Computed properties of Cu2Ga6As3PTe4 (Fmm2)

Cu2Ga6As3PTe4 was derived from CuGa3As2Te2 (P-4m2; itself a constructed crystal) by replacing 25% of the As by P in an ordered pattern.

HSE06: hybrid DFT (VASP), gave the structure
r2SCAN: meta-GGA DFT (VASP), relaxed for itself

Computing times, on virtual CPUs of a shared Intel Xeon server
Method | k-points | One run
HSE06 (VASP) | 2×2×2 | 7.2 min on 16 CPUs
r2SCAN (VASP) | 5×5×5 | 8.9 min on 16 CPUs
One run is the wall time to compute the 16-atom cell from scratch, at fixed geometry with those k-points, plus any analysis of its bands, orbitals and charges, which differs between methods. Semilocal runs correct the energies, forces and stresses of HSE06 (VASP) for a coarse k-mesh, and a single run's time leaves them out.

Spin-orbit coupling is left out of the properties listed below, though the crystal holds Te. The formation energy's elemental references include orthorhombic P. The HSE06 k-mesh is coarse, which can put its gap about 0.1 eV off.

The crystal is orthorhombic (Fmm2). Its primitive cell in POSCAR format:
Cu2Ga6As3PTe4
1.0
-4.0942 4.0947 0
-4.0942 -4.0947 0
4.0942 0 11.8065
Cu Ga P As Te
2 6 1 3 4
Direct
0.998 0.0031 0.0011
0.5031 0.498 0.0011
0.2538 0.2431 0.4969
0.7431 0.7538 0.4969
0.1404 0.6404 0.2694
0.629 0.129 0.2694
0.364 0.864 0.7327
0.8687 0.3687 0.7327
0.4415 0.9415 0.3829
0.9413 0.4413 0.3827
0.0576 0.0576 0.6151
0.5576 0.5576 0.6151
0.6847 0.1847 0.8695
0.1866 0.6866 0.8732
0.8154 0.8154 0.1307
0.3154 0.3154 0.1307

Method | Band gap (eV) | Formation energy (eV/atom) | Volume per atom (Å³)
HSE06 | 0.98 | −0.433 | 24.74
r2SCAN | 0.43 | −0.389 | 24.61

In HSE06 the gap is direct in this ordered cell; the valence edge is mainly Te p and Cu d. Local-orbital LDA in the program SIESTA disagrees on the band gap, giving 0.00 eV. PBEsol in the program Quantum ESPRESSO disagrees on the band gap, giving 0.06 eV.

At 0 K, the machine-learned potential PET-MAD-S 1.6+D3(BJ) finds no imaginary vibration in a supercell of 64 atoms.